Relaxed structures from a DFT study of an O vacancy near the interface of amorphous HfO2 on monolayer MoS2

They can include metastable forms and reference structures, such as a clean host or a free molecule. Learned potentials proposed many of the starting structures, and made any amorphous part.

A reaction's end (H10Hf46Mo16O95S32, charge +2), relaxed in r2SCAN+rVV10:
199
Lattice="12.6898 0 0 0 10.9897 0 0 0 19.6023" pbc="T T T"
S 7.768 1.404 1.505
S 10.98 1.408 1.536
S 9.386 4.13 1.511
S 12.571 4.136 1.528
S 6.181 4.15 1.528
S 1.462 6.893 1.528
S 7.767 6.897 1.497
S 10.974 6.88 1.477
S 3.045 9.662 1.539
S 6.187 9.66 1.548
S 9.383 9.67 1.502
S 12.58 9.659 1.494
S 1.453 1.404 1.553
S 4.599 1.412 1.559
S 3.028 4.151 1.578
S 4.588 6.919 1.571
Mo 9.369 5.982 3.038
Mo 10.983 8.723 3.024
Mo 3.024 0.486 3.119
Mo 6.203 0.492 3.099
Mo 9.365 0.497 3.062
Mo 12.552 0.474 3.094
Mo 1.444 3.231 3.124
Mo 4.62 3.242 3.118
Mo 7.786 3.239 3.062
Mo 10.97 3.243 3.088
Mo 3.028 5.986 3.122
Mo 6.201 5.988 3.082
Mo 12.554 5.979 3.067
Mo 1.453 8.726 3.075
Mo 4.618 8.741 3.114
Mo 7.787 8.727 3.058
S 7.791 1.419 4.633
S 10.932 1.398 4.637
S 6.228 4.165 4.641
S 9.368 4.168 4.621
S 7.803 6.904 4.613
S 10.941 6.897 4.578
S 9.394 9.619 4.567
S 12.549 9.611 4.606
S 1.422 1.386 4.665
S 4.622 1.403 4.67
S 3.041 4.156 4.69
S 12.538 4.172 4.651
S 1.431 6.903 4.651
S 4.633 6.902 4.663
S 3.019 9.634 4.663
S 6.227 9.644 4.658
H 8.973 10.13 6.658
H 11.225 7.374 6.929
H 5.017 1.242 7.076
H 9.009 3.45 7.148
H 2.357 1.982 7.316
H 6.271 5.461 7.333
O 11.868 10.652 7.271
O 9.107 10.795 7.345
O 12.076 2.554 7.396
O 12.079 7.479 7.37
Hf 10.703 1.188 7.511
O 6.67 6.323 7.529
O 1.579 4.681 7.627
O 3.599 6.601 7.603
O 5.325 3.844 7.775
O 8.921 2.867 7.924
O 4.217 9.822 7.873
O 5.072 1.146 8.046
O 1.823 9.747 7.96
Hf 3.596 4.726 8.265
O 11.02 4.963 8.35
Hf 2.891 0.408 8.404
Hf 12.546 9.248 8.415
Hf 0.945 2.913 8.518
O 7.52 8.958 8.471
Hf 0.076 5.833 8.556
Hf 3.21 8.179 8.637
Hf 6.707 2.722 8.687
Hf 5.943 10.134 8.833
O 1.262 7.497 9.044
O 7.363 0.686 9.174
O 1.028 1.062 9.264
Hf 7.179 6.998 9.263
O 10.41 0.733 9.413
O 9.111 6.446 9.4
O 10.655 8.869 9.4
Hf 9.05 10.072 9.386
O 2.928 3.14 9.517
O 7.442 4.484 9.547
O 5.26 8.069 9.547
Hf 9.602 4.423 9.623
O 0.554 4.268 9.957
O 3.667 5.517 10.138
O 3.134 0.145 10.316
O 0.406 9.686 10.343
O 12.146 6.553 10.419
O 5.895 2.571 10.468
O 11.088 3.206 10.602
O 5.711 10.572 10.736
O 3.019 8.26 10.755
O 8.4 8.544 10.837
O 8.483 2.655 10.906
Hf 10.17 7.369 10.954
O 6.461 6.229 11.102
Hf 1.086 0.487 11.224
Hf 0.836 7.918 11.184
Hf 10.243 1.575 11.302
Hf 4.572 6.946 11.315
O 8.789 10.955 11.27
Hf 7.015 1.069 11.406
Hf 2.888 3.973 11.444
O 10.212 5.358 11.393
Hf 6.793 4.174 11.581
Hf 12.146 4.703 11.707
Hf 4.006 10.167 11.893
O 1.483 5.437 11.958
O 1.744 2.283 12.059
O 11.608 8.265 12.121
O 11.983 0.745 12.166
O 4.831 4.268 12.259
O 5.213 8.594 12.466
O 2.028 10.239 12.478
Hf 8.207 9.299 12.758
O 4.528 0.65 13.003
O 6.824 2.448 13.003
O 8.167 4.677 13.019
O 9.244 7.401 12.982
O 1.466 7.884 13.036
O 3.718 6.563 13.14
O 7.082 10.887 13.156
O 9.755 1.707 13.268
O 12.273 3.555 13.369
O 9.909 9.842 13.496
O 12.146 6.127 13.607
O 2.753 4.012 13.654
Hf 1.764 6.074 13.996
Hf 11.128 0.367 14.14
Hf 11.018 7.947 14.066
Hf 1.297 2.586 14.15
O 5.988 5.952 14.169
Hf 8.502 3.026 14.291
Hf 5.007 7.756 14.34
Hf 8.024 6.293 14.391
O 7.153 8.321 14.385
Hf 1.562 9.448 14.395
Hf 5.869 0.887 14.457
Hf 4.609 4.468 14.457
O 12.211 9.602 14.533
O 1.681 0.54 14.653
O 3.531 9.113 14.805
O 4.75 2.496 15.124
O 9.965 6.167 15.12
Hf 11.534 4.779 15.177
O 12.413 1.757 15.343
O 0.907 4.562 15.311
O 1.333 7.533 15.374
O 7.485 1.787 15.522
O 10.155 3.268 15.455
O 7.769 4.534 15.498
O 3.399 5.819 15.468
O 5.674 10.297 15.651
O 10.141 0.543 15.805
O 9.899 8.713 15.86
O 2.229 2.595 16.101
O 11.954 6.569 16.374
O 5.209 7.798 16.358
O 7.82 6.931 16.461
O 5.254 4.505 16.585
Hf 7.053 8.895 16.602
O 1.607 9.674 16.627
Hf 1.244 0.72 16.714
Hf 3.863 9.515 16.839
Hf 11.193 2.089 17.043
Hf 4.201 2.457 17.097
Hf 10.136 7.114 17.099
O 8.048 10.535 17.138
O 11.8 4.096 17.154
Hf 0.787 7.732 17.247
O 3.308 0.528 17.288
Hf 1.193 3.987 17.292
Hf 7.172 5.072 17.327
O 12.039 0.119 17.395
Hf 3.77 5.992 17.446
Hf 10.224 10.187 17.356
Hf 7.718 1.554 17.503
O 1.585 5.929 17.84
O 3.03 7.918 17.79
O 5.773 1.569 17.908
O 11.564 8.46 17.931
O 0.508 2.213 18.006
O 3.215 4.001 18.044
O 7.81 3.437 18.127
O 5.614 9.446 18.134
O 9.719 1.263 18.194
O 9.137 5.663 18.216
O 8.896 8.513 18.23
O 5.641 6.087 18.502
H 5.801 10.314 18.525
H 9.516 4.881 18.636
H 5.801 6.871 19.041
H 8.767 8.329 19.167

A reaction's end (H10Hf46Mo16O95S32, charge +2), relaxed in r2SCAN+rVV10:
199
Lattice="12.6898 0 0 0 10.9897 0 0 0 19.6023" pbc="T T T"
S 7.694 1.585 1.431
S 10.878 7.046 1.403
S 1.37 7.066 1.431
S 7.688 7.061 1.429
S 2.966 9.84 1.435
S 12.489 9.842 1.394
S 9.299 9.851 1.413
S 1.371 1.587 1.465
S 4.523 1.596 1.459
S 10.894 1.595 1.462
S 2.943 4.334 1.491
S 6.112 4.32 1.46
S 9.301 4.298 1.463
S 12.472 4.309 1.451
S 4.514 7.085 1.478
S 6.114 9.841 1.462
Mo 10.899 8.9 2.933
Mo 2.947 0.669 3.018
Mo 6.123 0.67 3.008
Mo 9.286 0.67 2.983
Mo 12.468 0.652 3.004
Mo 1.359 3.416 3.033
Mo 4.536 3.422 3.027
Mo 7.703 3.408 3.006
Mo 10.885 3.414 3.032
Mo 2.944 6.167 3.03
Mo 6.116 6.16 3.009
Mo 9.282 6.152 2.978
Mo 12.468 6.155 2.984
Mo 1.364 8.904 2.967
Mo 4.54 8.914 3.01
Mo 7.706 8.902 2.973
S 7.712 7.085 4.544
S 10.861 7.079 4.498
S 2.936 9.799 4.542
S 9.314 9.792 4.48
S 12.472 9.79 4.507
S 1.337 1.578 4.564
S 4.551 1.591 4.56
S 7.708 1.577 4.563
S 10.852 1.554 4.566
S 2.952 4.338 4.606
S 6.13 4.337 4.573
S 9.284 4.339 4.568
S 12.462 4.351 4.579
S 1.349 7.088 4.554
S 4.543 7.085 4.577
S 6.139 9.82 4.566
H 2.846 0.275 6.349
H 3.067 1.002 6.344
H 11.334 7.912 6.606
H 8.874 9.987 6.68
H 8.914 3.41 7.14
O 12.092 7.809 7.197
O 11.823 10.682 7.175
O 11.942 2.503 7.348
H 6.209 5.41 7.398
O 9.06 10.652 7.352
Hf 10.579 1.139 7.454
O 6.687 6.249 7.526
O 3.433 6.551 7.625
O 5.227 3.885 7.845
O 8.841 2.799 7.895
O 4.237 9.826 7.918
O 1.259 4.83 7.976
O 1.868 9.897 7.999
O 2.607 2.662 8.181
Hf 3.432 4.663 8.207
O 5.095 1.12 8.294
Hf 12.527 6.143 8.348
O 11.077 4.853 8.42
Hf 3.034 0.612 8.47
O 7.494 8.899 8.539
Hf 12.637 9.484 8.481
Hf 3.162 8.229 8.598
Hf 6.546 2.605 8.66
Hf 0.588 2.959 8.7
Hf 5.956 10.213 8.838
O 1.134 7.671 8.989
O 7.462 0.655 9.231
O 0.961 1.059 9.319
Hf 7.134 6.938 9.266
O 10.45 0.63 9.374
O 9.092 6.325 9.428
O 10.705 8.754 9.442
Hf 9.084 9.954 9.404
O 5.184 7.912 9.526
O 7.417 4.379 9.592
Hf 9.553 4.302 9.662
O 3.624 5.123 10.163
O 3.172 0.191 10.387
O 11.287 3.09 10.416
O 12.237 6.372 10.37
O 5.941 2.486 10.542
O 1.042 3.693 10.541
O 0.423 9.7 10.477
O 2.957 8.142 10.696
O 5.788 10.494 10.777
O 8.647 2.633 10.933
O 8.438 8.446 10.864
Hf 10.17 7.239 10.963
O 6.394 6.15 11.106
Hf 0.825 7.855 11.191
Hf 1.171 0.485 11.277
Hf 10.346 1.51 11.26
Hf 4.502 6.85 11.251
O 8.894 10.88 11.281
Hf 7.118 1.004 11.408
O 10.28 5.203 11.396
Hf 6.767 4.113 11.61
Hf 2.781 3.956 11.731
Hf 12.243 4.594 11.724
Hf 4.056 10.146 11.923
O 1.473 5.521 12.051
O 11.623 8.117 12.106
O 12.065 0.763 12.217
O 2.018 2.106 12.326
O 4.853 4.14 12.393
O 5.146 8.471 12.434
O 2.105 10.209 12.535
Hf 8.257 9.234 12.765
O 4.59 0.586 13.048
O 6.916 2.372 13.007
O 8.177 4.644 13.023
O 9.285 7.324 12.996
O 3.716 6.456 13.126
O 1.475 7.878 13.06
O 9.814 1.667 13.24
O 7.139 10.821 13.162
O 12.377 3.507 13.392
O 9.961 9.777 13.499
O 12.188 6.092 13.705
O 2.715 4.054 13.782
Hf 1.751 6.087 14.08
Hf 11.051 7.903 14.082
Hf 11.147 0.331 14.151
O 6.019 5.892 14.216
Hf 1.349 2.494 14.27
Hf 8.562 2.989 14.277
Hf 4.994 7.665 14.328
Hf 8.055 6.245 14.405
O 7.165 8.266 14.358
Hf 1.594 9.424 14.43
Hf 5.937 0.859 14.47
Hf 4.637 4.439 14.516
O 12.243 9.57 14.519
O 1.748 0.476 14.762
O 3.554 9.043 14.844
O 4.772 2.448 15.152
O 10.006 6.144 15.157
Hf 11.57 4.751 15.251
O 12.447 1.684 15.382
O 0.93 4.539 15.415
O 1.301 7.528 15.432
O 7.545 1.767 15.531
O 10.213 3.22 15.452
O 7.827 4.489 15.512
O 3.458 5.872 15.498
O 5.708 10.287 15.672
O 10.171 0.5 15.823
O 9.949 8.677 15.875
O 2.253 2.547 16.181
O 5.255 7.779 16.349
O 11.984 6.484 16.501
O 7.85 6.899 16.462
O 5.283 4.463 16.614
Hf 7.078 8.86 16.577
O 1.637 9.622 16.703
Hf 1.278 0.654 16.802
Hf 3.906 9.465 16.862
Hf 11.223 2.036 17.073
Hf 4.237 2.4 17.133
Hf 10.16 7.084 17.13
O 8.076 10.498 17.14
O 11.81 4.028 17.222
Hf 7.205 5.038 17.329
Hf 0.808 7.695 17.324
O 12.057 0.073 17.442
O 3.347 0.479 17.351
Hf 1.211 3.948 17.372
Hf 10.241 10.147 17.38
Hf 7.754 1.519 17.512
Hf 3.803 5.955 17.486
O 3.08 7.874 17.827
O 5.815 1.522 17.931
O 1.63 5.889 17.908
O 11.59 8.439 17.965
O 0.528 2.161 18.064
O 7.836 3.405 18.137
O 3.258 3.958 18.072
O 5.667 9.382 18.139
O 9.738 1.222 18.212
O 9.156 5.63 18.225
O 8.921 8.479 18.241
O 5.686 6.091 18.5
H 5.864 10.242 18.54
H 9.54 4.845 18.635
H 5.851 6.92 18.967
H 8.755 8.28 19.169

A reaction's end (H10Hf46Mo16O95S32, charge +2), relaxed in r2SCAN+rVV10:
199
Lattice="12.6898 0 0 0 10.9897 0 0 0 19.6023" pbc="T T T"
S 1.472 1.423 1.546
S 4.619 1.429 1.545
S 7.783 1.421 1.498
S 10.998 1.425 1.527
S 9.405 4.146 1.506
S 6.2 4.163 1.523
S 12.589 4.152 1.523
S 1.48 6.91 1.52
S 7.786 6.91 1.49
S 10.992 6.895 1.471
S 3.064 9.679 1.529
S 6.205 9.678 1.538
S 9.402 9.686 1.49
S 12.6 9.676 1.485
S 3.047 4.166 1.572
S 4.607 6.936 1.564
Mo 9.387 5.997 3.033
Mo 7.804 8.743 3.047
Mo 11.002 8.739 3.014
Mo 3.047 0.505 3.107
Mo 6.216 0.511 3.091
Mo 9.382 0.512 3.051
Mo 12.571 0.491 3.086
Mo 1.463 3.249 3.118
Mo 4.639 3.253 3.111
Mo 7.805 3.254 3.057
Mo 10.987 3.258 3.083
Mo 3.047 6.003 3.113
Mo 6.219 6.002 3.074
Mo 12.573 5.996 3.06
Mo 1.473 8.744 3.066
Mo 4.637 8.759 3.105
S 7.808 1.432 4.626
S 10.947 1.408 4.627
S 6.244 4.178 4.636
S 9.386 4.184 4.615
S 12.556 4.189 4.644
S 1.451 6.92 4.642
S 7.819 6.921 4.606
S 10.96 6.917 4.571
S 9.412 9.634 4.553
S 12.568 9.628 4.597
S 6.245 9.662 4.648
S 1.445 1.401 4.657
S 4.638 1.419 4.666
S 3.062 4.173 4.683
S 4.654 6.92 4.651
S 3.04 9.654 4.653
H 8.941 10.079 6.655
H 11.324 7.341 6.875
H 9.008 3.401 7.119
H 2.343 2.034 7.35
O 11.869 10.634 7.281
O 9.104 10.747 7.332
O 12.046 2.522 7.365
H 6.314 5.417 7.367
O 12.145 7.442 7.379
Hf 10.661 1.148 7.496
O 3.59 6.673 7.523
O 6.624 6.315 7.559
O 1.609 4.639 7.676
O 5.26 3.851 7.764
O 4.24 9.778 7.836
O 8.934 2.816 7.894
O 1.85 9.733 7.974
Hf 3.601 4.851 8.185
Hf 3.006 0.414 8.348
O 5.014 1.115 8.283
O 11.105 4.893 8.425
Hf 12.584 9.243 8.421
Hf 0.879 2.854 8.471
O 7.492 8.986 8.472
Hf 6.585 2.606 8.627
Hf 0.113 5.829 8.582
Hf 3.225 8.198 8.675
Hf 5.919 10.23 8.836
O 1.279 7.486 9.086
O 7.421 0.692 9.185
O 1.082 1.075 9.268
Hf 7.161 7.057 9.255
O 10.414 0.707 9.402
O 9.079 6.375 9.393
O 10.658 8.822 9.39
Hf 9.052 10.039 9.384
O 7.421 4.367 9.525
O 3.136 3.048 9.588
Hf 9.566 4.358 9.622
O 5.225 8.046 9.574
H 3.967 2.537 9.665
O 0.762 4.177 10.052
O 3.566 5.556 10.082
O 3.146 0.095 10.287
O 12.154 6.495 10.427
O 0.409 9.678 10.356
O 5.874 2.537 10.479
O 11.148 3.163 10.563
O 3.015 8.247 10.813
O 8.4 8.512 10.819
O 5.76 10.56 10.77
Hf 10.156 7.322 10.935
O 8.535 2.652 10.954
O 6.466 6.217 11.06
Hf 1.113 0.472 11.222
Hf 0.831 7.893 11.21
Hf 10.273 1.549 11.297
Hf 4.564 6.885 11.339
O 8.814 10.927 11.269
Hf 7.054 1.071 11.415
O 10.206 5.301 11.387
Hf 2.76 4.054 11.495
Hf 6.767 4.17 11.537
Hf 12.137 4.667 11.69
Hf 4.019 10.125 11.864
O 1.436 5.542 11.987
O 1.756 2.29 12.071
O 11.588 8.232 12.101
O 12.007 0.737 12.176
O 4.777 4.383 12.186
O 5.236 8.558 12.452
O 2.049 10.254 12.495
Hf 8.201 9.292 12.745
O 4.513 0.594 13.017
O 6.787 2.461 12.986
O 8.128 4.687 12.999
O 9.233 7.388 12.966
O 1.431 7.916 13.07
O 3.691 6.59 13.191
O 7.109 10.903 13.167
O 9.759 1.698 13.262
O 12.273 3.563 13.365
O 9.902 9.831 13.491
O 2.72 4.048 13.632
O 12.133 6.14 13.645
Hf 1.729 6.109 14.04
Hf 11.118 0.363 14.145
Hf 11.003 7.951 14.058
Hf 1.285 2.584 14.163
O 5.971 5.973 14.173
Hf 8.491 3.031 14.262
Hf 5.013 7.793 14.347
Hf 5.849 0.886 14.445
Hf 8.015 6.293 14.382
O 7.162 8.327 14.386
Hf 1.555 9.472 14.412
Hf 4.587 4.507 14.453
O 12.202 9.603 14.528
O 1.676 0.551 14.668
O 3.514 9.106 14.827
O 4.733 2.518 15.092
O 9.956 6.186 15.125
Hf 11.515 4.788 15.195
O 12.402 1.762 15.341
O 0.888 4.563 15.322
O 10.14 3.274 15.441
O 1.308 7.553 15.409
O 7.479 1.796 15.498
O 7.767 4.536 15.483
O 3.355 5.792 15.5
O 5.667 10.28 15.632
O 10.132 0.547 15.807
O 9.9 8.722 15.865
O 2.221 2.609 16.098
O 11.944 6.55 16.429
O 5.202 7.796 16.37
O 7.812 6.933 16.459
O 5.247 4.513 16.567
Hf 7.048 8.897 16.606
Hf 1.242 0.729 16.729
O 1.597 9.685 16.652
Hf 3.855 9.517 16.853
Hf 11.183 2.09 17.043
Hf 4.198 2.473 17.075
Hf 10.123 7.124 17.108
O 8.041 10.541 17.13
O 11.786 4.086 17.163
O 3.307 0.54 17.281
Hf 1.184 3.996 17.302
Hf 7.169 5.073 17.315
Hf 0.771 7.738 17.282
O 12.03 0.128 17.397
Hf 10.215 10.193 17.363
Hf 7.716 1.562 17.476
Hf 3.761 5.995 17.462
O 3.02 7.921 17.805
O 5.77 1.575 17.872
O 1.577 5.931 17.867
O 11.548 8.476 17.945
O 0.507 2.218 18.012
O 3.213 4.002 18.044
O 7.808 3.439 18.114
O 5.609 9.467 18.132
O 9.709 1.268 18.192
O 9.125 5.667 18.215
O 8.875 8.52 18.231
O 5.64 6.066 18.504
H 5.796 10.339 18.515
H 9.503 4.889 18.643
H 5.806 6.823 19.08
H 8.739 8.337 19.167

A reaction's end (H10Hf46Mo16O95S32, charge +2), relaxed in r2SCAN+rVV10:
199
Lattice="12.6898 0 0 0 10.9897 0 0 0 19.6023" pbc="T T T"
S 4.482 1.426 1.546
S 7.66 1.422 1.515
S 9.275 4.148 1.525
S 6.072 4.161 1.52
S 12.446 4.156 1.54
S 1.337 6.921 1.529
S 4.471 6.935 1.55
S 7.658 6.915 1.49
S 10.857 6.905 1.49
S 2.917 9.68 1.538
S 6.067 9.684 1.542
S 9.266 9.697 1.512
S 12.456 9.685 1.515
S 1.328 1.423 1.56
S 10.864 1.431 1.561
S 2.904 4.166 1.567
Mo 9.251 6.003 3.045
Mo 10.861 8.744 3.041
Mo 2.91 0.508 3.115
Mo 6.081 0.514 3.097
Mo 9.248 0.518 3.082
Mo 12.436 0.498 3.115
Mo 1.327 3.252 3.126
Mo 4.503 3.256 3.104
Mo 7.669 3.256 3.07
Mo 10.854 3.265 3.11
Mo 2.912 6.005 3.107
Mo 6.083 6.005 3.066
Mo 12.437 6.002 3.076
Mo 1.332 8.749 3.088
Mo 7.662 8.746 3.051
Mo 4.498 8.758 3.102
S 7.664 1.435 4.645
S 6.101 4.185 4.633
S 9.244 4.193 4.633
S 4.518 6.919 4.646
S 7.674 6.923 4.607
S 10.821 6.917 4.59
S 9.256 9.632 4.569
S 12.425 9.635 4.633
S 6.102 9.661 4.65
S 1.318 1.411 4.671
S 4.503 1.426 4.667
S 10.819 1.416 4.666
S 2.933 4.176 4.676
S 12.429 4.198 4.662
S 1.325 6.919 4.651
S 2.911 9.656 4.662
H 9.039 10.105 6.645
H 11.222 7.373 6.899
H 9.029 3.458 7.137
H 2.384 1.971 7.245
O 12.088 7.483 7.317
O 9.315 10.718 7.339
O 12.109 2.602 7.419
H 6.322 5.443 7.378
Hf 10.673 1.298 7.546
O 12.099 10.881 7.549
O 1.605 4.754 7.583
O 6.687 6.325 7.556
O 3.632 6.658 7.605
O 5.312 3.881 7.77
O 4.296 9.837 7.824
O 8.977 2.837 7.887
O 1.908 9.816 7.998
O 5.13 1.12 8.238
Hf 3.632 4.798 8.25
O 11.008 4.991 8.349
Hf 3.153 0.518 8.363
Hf 1.035 3.008 8.445
Hf 12.634 9.207 8.396
H 0.346 0.608 8.538
Hf 0.061 5.857 8.54
O 7.58 8.996 8.461
Hf 6.601 2.616 8.649
Hf 3.244 8.254 8.626
Hf 5.997 10.217 8.822
O 1.28 7.52 9.013
O 7.492 0.685 9.184
O 0.99 1.074 9.194
Hf 7.204 7.062 9.255
O 10.409 0.791 9.433
O 9.11 6.434 9.428
O 10.726 8.862 9.389
Hf 9.116 10.073 9.395
O 2.94 3.103 9.466
O 7.473 4.395 9.538
Hf 9.6 4.412 9.635
O 5.288 8.107 9.553
O 0.571 4.284 9.904
O 3.7 5.491 10.146
O 3.124 0.194 10.308
O 0.436 9.705 10.319
O 12.188 6.557 10.415
O 5.938 2.54 10.499
O 11.13 3.208 10.602
O 3.037 8.273 10.737
O 5.764 10.601 10.743
O 8.449 8.551 10.834
O 8.549 2.663 10.999
Hf 10.207 7.361 10.951
O 6.482 6.223 11.067
Hf 1.134 0.464 11.246
Hf 0.863 7.934 11.179
Hf 10.296 1.586 11.338
Hf 4.602 6.963 11.29
O 8.865 10.944 11.3
Hf 7.1 1.073 11.423
Hf 2.947 3.949 11.447
O 10.253 5.355 11.391
Hf 6.835 4.164 11.554
Hf 12.184 4.693 11.693
O 1.527 5.393 11.946
Hf 4.057 10.185 11.858
O 1.774 2.274 12.03
O 11.649 8.267 12.121
O 12.039 0.73 12.188
O 4.872 4.238 12.258
O 5.231 8.597 12.454
O 2.057 10.217 12.465
Hf 8.26 9.295 12.761
O 4.522 0.618 13.043
O 6.851 2.429 13.024
O 8.194 4.67 13.016
O 9.285 7.391 12.975
O 1.503 7.865 13.023
O 3.756 6.552 13.118
O 7.112 10.87 13.155
O 9.804 1.684 13.306
O 12.303 3.536 13.355
O 9.956 9.822 13.517
O 2.797 3.982 13.641
O 12.183 6.109 13.585
Hf 1.809 6.054 13.981
Hf 1.326 2.572 14.143
Hf 11.059 7.925 14.073
Hf 11.175 0.343 14.159
O 6.021 5.942 14.164
Hf 8.532 3.015 14.292
Hf 5.043 7.747 14.325
Hf 8.056 6.279 14.383
O 7.188 8.308 14.373
Hf 1.604 9.426 14.394
Hf 5.903 0.874 14.457
Hf 4.655 4.448 14.451
O 12.255 9.571 14.548
O 1.697 0.522 14.639
O 3.57 9.101 14.807
O 4.79 2.482 15.13
O 9.996 6.149 15.111
Hf 11.567 4.764 15.162
O 12.446 1.753 15.347
O 0.943 4.544 15.292
O 1.391 7.512 15.361
O 7.524 1.772 15.529
O 10.186 3.261 15.462
O 7.799 4.522 15.496
O 3.436 5.793 15.453
O 5.718 10.283 15.656
O 10.18 0.527 15.817
O 9.928 8.699 15.867
O 2.262 2.577 16.089
O 11.99 6.582 16.326
O 5.246 7.781 16.343
O 7.858 6.92 16.457
O 5.29 4.496 16.583
Hf 7.093 8.882 16.595
O 1.642 9.659 16.617
Hf 1.276 0.707 16.708
Hf 3.904 9.5 16.835
Hf 11.226 2.085 17.046
Hf 4.235 2.441 17.098
O 11.839 4.099 17.143
Hf 10.174 7.098 17.096
Hf 0.825 7.721 17.232
O 8.086 10.518 17.153
O 3.34 0.514 17.281
Hf 1.23 3.975 17.278
Hf 7.204 5.063 17.326
O 12.077 0.107 17.399
Hf 3.807 5.978 17.434
Hf 10.261 10.172 17.365
Hf 7.75 1.541 17.509
O 1.617 5.917 17.823
O 3.067 7.903 17.779
O 5.803 1.555 17.911
O 11.608 8.436 17.929
O 0.54 2.208 17.998
O 3.248 3.99 18.034
O 7.836 3.426 18.126
O 5.657 9.411 18.13
O 9.754 1.258 18.197
O 9.171 5.65 18.213
O 8.948 8.494 18.237
O 5.669 6.082 18.499
H 5.848 10.268 18.542
H 9.545 4.869 18.639
H 5.826 6.873 19.031
H 8.819 8.303 19.172
